Relaxed structures from a DFT study of CHCHCHCCH adsorbed on Al-terminated θ-CuAl2(001)

They can include metastable forms and reference structures, such as a clean host or a free molecule. Learned potentials proposed many of the starting structures, and made any amorphous part.

A slab (Al64C5Cu24H4), relaxed in rev-vdW-DF2 with the first 48 atoms held:
97
Lattice="12.0884 0 0 0 12.0884 0 0 0 25" pbc="T T F"
Al 3.979 0.957 6
Al 10.023 0.957 6
Al 0.957 2.065 6
Al 7.001 2.065 6
Al 5.088 3.979 6
Al 11.132 3.979 6
Al 2.065 5.088 6
Al 8.11 5.088 6
Al 3.979 7.001 6
Al 10.023 7.001 6
Al 0.957 8.11 6
Al 7.001 8.11 6
Al 5.088 10.023 6
Al 11.132 10.023 6
Al 2.065 11.132 6
Al 8.11 11.132 6
Cu 0 0 7.218
Cu 6.044 0 7.218
Cu 3.022 3.022 7.218
Cu 9.066 3.022 7.218
Cu 0 6.044 7.218
Cu 6.044 6.044 7.218
Cu 3.022 9.066 7.218
Cu 9.066 9.066 7.218
Al 2.065 0.957 8.435
Al 8.11 0.957 8.435
Al 5.088 2.065 8.435
Al 11.132 2.065 8.435
Al 0.957 3.979 8.435
Al 7.001 3.979 8.435
Al 3.979 5.088 8.435
Al 10.023 5.088 8.435
Al 2.065 7.001 8.435
Al 8.11 7.001 8.435
Al 5.088 8.11 8.435
Al 11.132 8.11 8.435
Al 0.957 10.023 8.435
Al 7.001 10.023 8.435
Al 3.979 11.132 8.435
Al 10.023 11.132 8.435
Cu 0 0 9.653
Cu 6.044 0 9.653
Cu 3.022 3.022 9.653
Cu 9.066 3.022 9.653
Cu 0 6.044 9.653
Cu 6.044 6.044 9.653
Cu 3.022 9.066 9.653
Cu 9.066 9.066 9.653
Al 9.991 0.942 10.78
Al 3.991 0.971 10.83
Al 0.953 2.075 10.84
Al 5.098 3.945 10.836
Al 11.142 3.965 10.793
Al 2.059 5.083 10.839
Al 8.165 5.141 10.764
Al 3.947 6.989 10.813
Al 0.936 8.135 10.802
Al 7.018 8.114 10.81
Al 5.109 9.983 10.794
Al 8.111 11.125 10.799
Al 2.082 11.162 10.81
Al 6.989 2.033 10.907
Al 10.018 7.007 10.887
Al 11.115 10.044 10.877
Cu 9.044 2.978 12.082
Cu 12.047 6.031 12.136
Cu 5.996 6.096 12.087
Cu 3.025 9.068 12.104
Cu 6.025 12.014 12.058
Cu 12.024 0.017 12.155
Cu 3.079 3.004 12.194
Cu 9.088 9.051 12.19
Al 6.98 4.078 12.894
Al 2.071 0.902 13.114
Al 11.1 2.1 13.129
Al 0.915 3.928 13.115
Al 3.879 5.188 13.087
Al 2.027 7.025 13.13
Al 5.111 8.171 13.116
Al 11.288 8.227 13.074
Al 7.005 10.009 13.145
Al 1.014 10.084 13.15
Al 3.957 11.105 13.098
Al 9.73 11.412 13.074
Al 10.071 4.929 13.173
Al 8.005 6.99 13.18
Al 4.893 1.7 13.392
Al 7.747 1.133 13.459
C 8.992 5.904 14.617
C 6.957 3.371 14.718
C 6.33 2.09 14.783
H 9.686 6.667 15.022
C 8.447 5.135 15.72
H 6.261 1.608 15.778
C 7.606 4.029 15.79
H 8.82 5.456 16.701
H 7.468 3.605 16.795

A slab (Al64C5Cu24H4), relaxed in rev-vdW-DF2 with the first 48 atoms held:
97
Lattice="12.0884 0 0 0 12.0884 0 0 0 25" pbc="T T F"
Al 3.979 0.957 6
Al 10.023 0.957 6
Al 0.957 2.065 6
Al 7.001 2.065 6
Al 5.088 3.979 6
Al 11.132 3.979 6
Al 2.065 5.088 6
Al 8.11 5.088 6
Al 3.979 7.001 6
Al 10.023 7.001 6
Al 0.957 8.11 6
Al 7.001 8.11 6
Al 5.088 10.023 6
Al 11.132 10.023 6
Al 2.065 11.132 6
Al 8.11 11.132 6
Cu 0 0 7.218
Cu 6.044 0 7.218
Cu 3.022 3.022 7.218
Cu 9.066 3.022 7.218
Cu 0 6.044 7.218
Cu 6.044 6.044 7.218
Cu 3.022 9.066 7.218
Cu 9.066 9.066 7.218
Al 2.065 0.957 8.435
Al 8.11 0.957 8.435
Al 5.088 2.065 8.435
Al 11.132 2.065 8.435
Al 0.957 3.979 8.435
Al 7.001 3.979 8.435
Al 3.979 5.088 8.435
Al 10.023 5.088 8.435
Al 2.065 7.001 8.435
Al 8.11 7.001 8.435
Al 5.088 8.11 8.435
Al 11.132 8.11 8.435
Al 0.957 10.023 8.435
Al 7.001 10.023 8.435
Al 3.979 11.132 8.435
Al 10.023 11.132 8.435
Cu 0 0 9.653
Cu 6.044 0 9.653
Cu 3.022 3.022 9.653
Cu 9.066 3.022 9.653
Cu 0 6.044 9.653
Cu 6.044 6.044 9.653
Cu 3.022 9.066 9.653
Cu 9.066 9.066 9.653
Al 3.952 0.951 10.785
Al 10.026 0.961 10.837
Al 6.994 2.07 10.835
Al 5.101 3.966 10.805
Al 11.16 3.955 10.834
Al 2.098 5.131 10.818
Al 8.114 5.082 10.839
Al 10 6.979 10.811
Al 0.978 8.122 10.803
Al 6.993 8.125 10.819
Al 11.158 10.004 10.814
Al 2.069 11.143 10.794
Al 8.118 11.152 10.809
Al 0.971 2.046 10.91
Al 3.971 7.016 10.854
Al 5.081 10.042 10.869
Cu 5.993 0.012 12.141
Cu 3.016 3.002 12.083
Cu 12.076 6.086 12.062
Cu 9.089 9.054 12.117
Cu 12.081 12.076 12.088
Cu 9.097 3.003 12.166
Cu 6.022 6.046 12.151
Cu 3.053 9.082 12.168
Al 8.114 0.907 13.116
Al 5.057 2.096 13.128
Al 6.957 3.92 13.115
Al 0.973 4.062 13.058
Al 3.967 5.07 13.12
Al 10.031 5.109 13.122
Al 8.16 6.95 13.102
Al 5.221 8.223 13.087
Al 11.193 8.156 13.094
Al 0.963 10.048 13.135
Al 7.058 10.07 13.147
Al 9.994 11.154 13.089
Al 3.728 11.384 13.066
Al 11.201 2.075 13.187
Al 1.927 7.146 13.233
Al 1.832 1.165 13.449
C 2.691 5.809 14.566
C 1.834 4.668 14.738
C 0.468 1.924 14.838
H 12.041 1.022 15.228
H 3.198 6.215 15.462
C 0.863 2.757 15.936
C 1.562 3.969 15.919
H 0.646 2.359 16.936
H 1.905 4.365 16.886

A slab (Al64C5Cu24H4), relaxed in rev-vdW-DF2 with the first 48 atoms held:
97
Lattice="12.0884 0 0 0 12.0884 0 0 0 25" pbc="T T F"
Al 3.979 0.957 6
Al 10.023 0.957 6
Al 0.957 2.065 6
Al 7.001 2.065 6
Al 5.088 3.979 6
Al 11.132 3.979 6
Al 2.065 5.088 6
Al 8.11 5.088 6
Al 3.979 7.001 6
Al 10.023 7.001 6
Al 0.957 8.11 6
Al 7.001 8.11 6
Al 5.088 10.023 6
Al 11.132 10.023 6
Al 2.065 11.132 6
Al 8.11 11.132 6
Cu 0 0 7.218
Cu 6.044 0 7.218
Cu 3.022 3.022 7.218
Cu 9.066 3.022 7.218
Cu 0 6.044 7.218
Cu 6.044 6.044 7.218
Cu 3.022 9.066 7.218
Cu 9.066 9.066 7.218
Al 2.065 0.957 8.435
Al 8.11 0.957 8.435
Al 5.088 2.065 8.435
Al 11.132 2.065 8.435
Al 0.957 3.979 8.435
Al 7.001 3.979 8.435
Al 3.979 5.088 8.435
Al 10.023 5.088 8.435
Al 2.065 7.001 8.435
Al 8.11 7.001 8.435
Al 5.088 8.11 8.435
Al 11.132 8.11 8.435
Al 0.957 10.023 8.435
Al 7.001 10.023 8.435
Al 3.979 11.132 8.435
Al 10.023 11.132 8.435
Cu 0 0 9.653
Cu 6.044 0 9.653
Cu 3.022 3.022 9.653
Cu 9.066 3.022 9.653
Cu 0 6.044 9.653
Cu 6.044 6.044 9.653
Cu 3.022 9.066 9.653
Cu 9.066 9.066 9.653
Al 3.956 0.929 10.832
Al 10.006 0.931 10.814
Al 0.961 2.061 10.838
Al 6.979 2.088 10.811
Al 5.081 3.974 10.839
Al 11.152 3.971 10.808
Al 2.07 5.094 10.835
Al 8.124 5.095 10.82
Al 3.965 6.987 10.805
Al 0.951 8.136 10.784
Al 5.132 9.989 10.817
Al 11.143 10.02 10.793
Al 8.123 11.111 10.802
Al 10.042 7.008 10.869
Al 7.017 8.116 10.854
Al 2.047 11.118 10.91
Cu 6.087 0.011 12.062
Cu 12.078 0.008 12.089
Cu 9.054 3 12.116
Cu 0.013 6.096 12.142
Cu 3.003 9.072 12.082
Cu 3.002 2.991 12.167
Cu 6.046 6.064 12.151
Cu 9.084 9.035 12.167
Al 8.159 0.895 13.094
Al 5.106 2.053 13.124
Al 11.153 2.095 13.09
Al 6.947 3.924 13.101
Al 0.906 3.975 13.116
Al 10.072 5.03 13.148
Al 3.92 5.131 13.114
Al 8.224 6.867 13.087
Al 2.097 7.032 13.128
Al 5.069 8.12 13.119
Al 11.386 8.361 13.066
Al 4.065 11.114 13.056
Al 10.051 11.123 13.136
Al 2.075 0.887 13.193
Al 7.146 10.158 13.23
Al 1.168 10.258 13.448
C 5.811 9.396 14.565
C 4.67 10.252 14.736
C 1.922 11.615 14.842
H 1.02 0.041 15.234
H 6.217 8.889 15.461
C 3.972 10.521 15.918
C 2.759 11.22 15.938
H 4.369 10.177 16.884
H 2.363 11.437 16.939

A slab (Al64C5Cu24H4), relaxed in rev-vdW-DF2 with the first 48 atoms held:
97
Lattice="12.0884 0 0 0 12.0884 0 0 0 25" pbc="T T F"
Al 3.979 0.957 6
Al 10.023 0.957 6
Al 0.957 2.065 6
Al 7.001 2.065 6
Al 5.088 3.979 6
Al 11.132 3.979 6
Al 2.065 5.088 6
Al 8.11 5.088 6
Al 3.979 7.001 6
Al 10.023 7.001 6
Al 0.957 8.11 6
Al 7.001 8.11 6
Al 5.088 10.023 6
Al 11.132 10.023 6
Al 2.065 11.132 6
Al 8.11 11.132 6
Cu 0 0 7.218
Cu 6.044 0 7.218
Cu 3.022 3.022 7.218
Cu 9.066 3.022 7.218
Cu 0 6.044 7.218
Cu 6.044 6.044 7.218
Cu 3.022 9.066 7.218
Cu 9.066 9.066 7.218
Al 2.065 0.957 8.435
Al 8.11 0.957 8.435
Al 5.088 2.065 8.435
Al 11.132 2.065 8.435
Al 0.957 3.979 8.435
Al 7.001 3.979 8.435
Al 3.979 5.088 8.435
Al 10.023 5.088 8.435
Al 2.065 7.001 8.435
Al 8.11 7.001 8.435
Al 5.088 8.11 8.435
Al 11.132 8.11 8.435
Al 0.957 10.023 8.435
Al 7.001 10.023 8.435
Al 3.979 11.132 8.435
Al 10.023 11.132 8.435
Cu 0 0 9.653
Cu 6.044 0 9.653
Cu 3.022 3.022 9.653
Cu 9.066 3.022 9.653
Cu 0 6.044 9.653
Cu 6.044 6.044 9.653
Cu 3.022 9.066 9.653
Cu 9.066 9.066 9.653
Al 3.946 0.931 10.838
Al 10.01 0.957 10.815
Al 0.991 2.048 10.838
Al 6.988 2.096 10.801
Al 11.185 3.959 10.803
Al 2.075 5.093 10.81
Al 8.152 5.133 10.8
Al 3.949 6.991 10.783
Al 10.071 7.035 10.827
Al 6.973 8.126 10.823
Al 5.072 10.008 10.789
Al 11.149 9.999 10.826
Al 8.11 11.143 10.818
Al 5.075 4 10.871
Al 2.035 11.118 10.887
Al 0.957 8.101 10.953
Cu 6.038 0.005 12.11
Cu 12.06 0.024 12.107
Cu 9.097 3.038 12.105
Cu 0.055 6.038 12.135
Cu 6.026 6.058 12.135
Cu 2.975 9.044 12.078
Cu 9.064 9.07 12.138
Cu 3.057 2.991 12.166
Al 8.085 1.009 13.135
Al 5.215 2.148 13.069
Al 11.205 2.145 13.102
Al 7.042 4.003 13.121
Al 10.04 5.064 13.1
Al 3.789 5.283 13.073
Al 8.135 6.942 13.079
Al 5.005 8.103 13.138
Al 6.911 9.954 13.085
Al 9.905 11.236 13.06
Al 1.009 3.989 13.161
Al 4.094 11.009 13.16
Al 2.016 0.99 13.276
Al 0.72 10.097 13.273
Al 10.843 7.774 13.362
Al 1.964 7.19 13.562
C 11.96 8.77 14.578
C 2.866 11.762 14.569
C 2.065 10.547 14.67
C 1.189 8.305 15.207
H 11.396 9.437 15.266
H 3.401 0.053 15.458
C 2.123 9.423 15.471
H 1.092 7.598 16.047
H 2.904 9.277 16.235

A slab (Al64C5Cu24H4), relaxed in rev-vdW-DF2 with the first 48 atoms held:
97
Lattice="12.0884 0 0 0 12.0884 0 0 0 25" pbc="T T F"
Al 3.979 0.957 6
Al 10.023 0.957 6
Al 0.957 2.065 6
Al 7.001 2.065 6
Al 5.088 3.979 6
Al 11.132 3.979 6
Al 2.065 5.088 6
Al 8.11 5.088 6
Al 3.979 7.001 6
Al 10.023 7.001 6
Al 0.957 8.11 6
Al 7.001 8.11 6
Al 5.088 10.023 6
Al 11.132 10.023 6
Al 2.065 11.132 6
Al 8.11 11.132 6
Cu 0 0 7.218
Cu 6.044 0 7.218
Cu 3.022 3.022 7.218
Cu 9.066 3.022 7.218
Cu 0 6.044 7.218
Cu 6.044 6.044 7.218
Cu 3.022 9.066 7.218
Cu 9.066 9.066 7.218
Al 2.065 0.957 8.435
Al 8.11 0.957 8.435
Al 5.088 2.065 8.435
Al 11.132 2.065 8.435
Al 0.957 3.979 8.435
Al 7.001 3.979 8.435
Al 3.979 5.088 8.435
Al 10.023 5.088 8.435
Al 2.065 7.001 8.435
Al 8.11 7.001 8.435
Al 5.088 8.11 8.435
Al 11.132 8.11 8.435
Al 0.957 10.023 8.435
Al 7.001 10.023 8.435
Al 3.979 11.132 8.435
Al 10.023 11.132 8.435
Cu 0 0 9.653
Cu 6.044 0 9.653
Cu 3.022 3.022 9.653
Cu 9.066 3.022 9.653
Cu 0 6.044 9.653
Cu 6.044 6.044 9.653
Cu 3.022 9.066 9.653
Cu 9.066 9.066 9.653
Al 6.971 2.088 10.741
Al 3.968 0.98 10.841
Al 10.025 0.975 10.8
Al 11.137 3.968 10.818
Al 2.094 5.107 10.751
Al 8.101 5.106 10.819
Al 3.989 6.994 10.792
Al 10.016 7.006 10.807
Al 6.975 8.139 10.792
Al 11.174 10.003 10.811
Al 2.084 11.153 10.799
Al 8.109 11.181 10.829
Al 0.928 2.051 10.859
Al 5.039 3.957 10.876
Al 0.991 8.088 10.893
Al 5.064 10.048 10.861
Cu 2.965 3.017 12.023
Cu 0.015 0.017 12.122
Cu 9.087 3.068 12.113
Cu 9.069 9.107 12.116
Cu 5.991 0.055 12.177
Cu 0.046 6.043 12.163
Cu 5.984 5.968 12.181
Cu 3.037 9.032 12.183
Al 6.891 3.753 12.957
Al 0.908 3.93 13.046
Al 9.921 5.248 13.044
Al 8.057 1.034 13.139
Al 2.408 6.661 13.075
Al 8.044 7.064 13.129
Al 5.167 8.127 13.109
Al 11.174 8.176 13.107
Al 0.949 10.033 13.136
Al 6.977 10.029 13.108
Al 9.953 11.217 13.067
Al 3.786 11.278 13.077
Al 10.883 1.855 13.267
Al 1.952 1.094 13.367
Al 4.764 1.899 13.46
Al 4.128 4.604 13.595
C 12.052 2.816 14.561
C 1.302 2.366 14.805
C 4.438 3.09 15.084
H 11.603 3.49 15.317
H 5.402 3.302 15.575
C 2.024 2.83 15.942
C 3.381 3.081 16.061
H 1.412 3.137 16.803
H 3.676 3.443 17.056
